Relaxed structures: In0.5Ga0.5P/In0.5Al0.125Ga0.375As0.8125P0.1875 on GaAs(001)

Each layer is strained to the substrate's lattice, and an alloy is one quasirandom cell.

Bulk In0.5Al0.125Ga0.375As0.8125P0.1875, strained in its (001) plane (2 Al, 13 As, 6 Ga, 8 In and 3 P atoms), relaxed in r2SCAN+rVV10:
32
Lattice="7.9917 0 0 0 7.9917 0 0 0 12.0078" pbc="T T T"
In 7.945 0.037 0.815
Al 4.035 4.007 0.761
In 7.94 3.958 0.806
In 4.028 7.985 0.765
As 2.111 3.907 2.249
As 2.008 0.09 2.367
As 5.864 4.013 2.372
As 5.967 7.976 2.483
Ga 2.046 2.029 3.797
Ga 5.957 2.03 3.799
In 2.069 5.965 3.854
Ga 5.921 5.963 3.858
As 0.002 2.098 5.154
As 4.009 1.995 5.268
As 7.884 5.903 5.27
P 4.11 6.002 5.371
Ga 4.041 4.012 6.668
Al 7.962 3.969 6.704
Ga 4.073 7.981 6.709
In 7.919 0.037 6.751
As 2.015 4.012 8.021
As 5.986 3.905 8.143
As 2.12 7.966 8.137
P 5.868 0.086 8.246
Ga 5.934 1.984 9.646
In 2.042 2.03 9.688
In 2.082 5.949 9.746
In 5.922 5.999 9.701
As 7.87 1.989 11.114
As 7.987 6 11.246
As 4.11 2.101 11.25
P 4.016 5.889 11.365

A superlattice of the two layers (3 Al, 20 As, 21 Ga, 24 In and 28 P atoms), relaxed in r2SCAN:
96
Lattice="7.9917 0 0 0 7.9917 0 0 0 35.0084" pbc="T T T"
Ga 4.024 4.041 0.634
Ga 4.035 7.941 0.643
In 7.964 0.008 0.669
Ga 7.955 3.999 0.657
P 2.002 4.005 1.893
P 5.981 4.064 2.007
P 2.121 7.99 2.005
P 5.879 7.905 2.117
In 2.055 2.04 3.482
In 5.95 2.025 3.515
Ga 5.954 5.949 3.459
In 2.031 5.959 3.487
P 7.874 5.988 4.826
P 4.11 5.884 4.949
P 0.016 1.99 4.952
P 3.994 2.108 5.095
Ga 4.039 4.04 6.432
In 7.959 4.03 6.417
In 7.949 7.945 6.422
In 4.032 7.951 6.429
P 2.106 4.107 7.787
P 5.893 4 7.902
P 1.993 7.878 7.903
P 5.992 0.005 8.017
Ga 2.036 5.955 9.245
In 2.031 2.031 9.253
Ga 5.956 2.036 9.272
Ga 5.965 5.965 9.256
P 0.004 5.89 10.507
P 7.884 2.107 10.621
P 4 5.99 10.613
P 4.101 1.996 10.729
Ga 4.025 4.032 11.978
Ga 7.955 4.04 11.964
Ga 4.035 7.949 11.989
In 7.96 7.956 11.98
P 1.993 4.004 13.219
P 5.991 4.114 13.332
P 2.109 7.99 13.332
P 5.888 7.87 13.445
In 2.037 2.039 14.803
In 5.967 2.031 14.778
In 2.022 5.959 14.816
Ga 5.959 5.954 14.831
P 7.889 5.988 16.194
P 7.983 1.998 16.265
P 4.088 5.88 16.302
P 4.018 2.108 16.367
Al 4.028 4.004 17.746
In 4.03 7.979 17.742
In 7.95 4.012 17.774
In 7.942 7.972 17.762
As 2.108 3.95 19.233
As 2 0.058 19.329
As 5.872 4.016 19.337
As 5.976 7.972 19.446
Ga 2.038 2.028 20.735
Ga 5.967 2.029 20.756
Ga 5.92 5.962 20.826
In 2.07 5.973 20.855
As 0.007 2.098 22.114
As 4.006 1.995 22.214
As 7.875 5.906 22.247
P 4.118 6.005 22.347
Ga 4.04 4.008 23.627
In 7.921 0.042 23.717
Al 7.962 3.966 23.665
Ga 4.076 7.988 23.669
As 2.015 4.01 24.982
As 5.986 3.904 25.101
As 2.123 7.969 25.099
P 5.869 0.088 25.205
In 2.041 2.03 26.649
Ga 5.934 1.984 26.598
In 2.081 5.949 26.705
In 5.923 6 26.661
As 7.866 1.99 28.067
As 4.113 2.101 28.201
As 7.986 6.004 28.208
P 4.015 5.892 28.325
In 4.025 0 29.731
Al 4.038 4.003 29.717
In 7.941 0.046 29.782
In 7.933 3.955 29.766
As 2.112 3.884 31.19
As 2.005 0.115 31.332
As 5.86 4.008 31.335
As 5.963 7.98 31.452
Ga 2.047 2.044 32.786
Ga 5.951 2.033 32.775
In 2.069 5.954 32.757
Ga 5.911 5.959 32.817
As 7.981 2.104 34.135
As 7.907 5.895 34.182
As 4.017 2 34.262
P 4.074 5.99 34.294
